Relaxed surfaces of PdTe2 (P-3m1)

Miller indices refer to the conventional cell with roughly a = 4.0 Å, c = 5.2 Å. A slab's termination, or an adsorbate's site, needn't be the most stable one. Unless it was free, the lattice is the bulk crystal's, which may come from another functional.

A (0001) slab with H added as an adsorbate (HPd6Te12), relaxed in RPBE with the first 9 atoms held:
19
Lattice="0 7.0503 0 -6.1057 3.5251 0 0 0 22.3108" pbc="T T F"
Te -2.035 1.175 5.769
Te -4.07 4.7 5.769
Te 0 4.7 5.769
Pd 0 0 7.173
Pd -2.035 3.525 7.173
Pd -4.07 7.05 7.173
Te -4.07 2.35 8.548
Te 0 2.35 8.548
Te -2.035 5.875 8.548
Te -4.288 4.826 11.117
Te -2.077 1.218 11.379
Te -0.058 4.715 11.379
Pd -2.179 3.608 12.564
Pd -6.103 3.549 12.725
Pd -4.09 7.036 12.725
Te -4.038 2.367 14.035
Te -2.034 5.839 14.035
Te -5.881 5.745 14.387
H -4.721 5.076 15.453

A (0001) slab with H added as an adsorbate (HPd6Te12), relaxed in RPBE with the first 9 atoms held:
19
Lattice="0 7.0503 0 -6.1057 3.5251 0 0 0 22.3108" pbc="T T F"
Te -2.035 1.175 5.769
Te -4.07 4.7 5.769
Te 0 4.7 5.769
Pd 0 0 7.173
Pd -2.035 3.525 7.173
Pd -4.07 7.05 7.173
Te -4.07 2.35 8.548
Te 0 2.35 8.548
Te -2.035 5.875 8.548
Te -3.953 4.768 11.074
Te -0.001 4.737 11.345
Te -2.004 8.206 11.345
Pd -5.997 3.588 12.628
Pd -2.068 3.523 12.654
Pd -4.089 7.023 12.654
H -1.031 6.455 13.853
Te -4.061 2.346 14.041
Te -6.104 5.885 14.041
Te -2.555 5.575 14.385
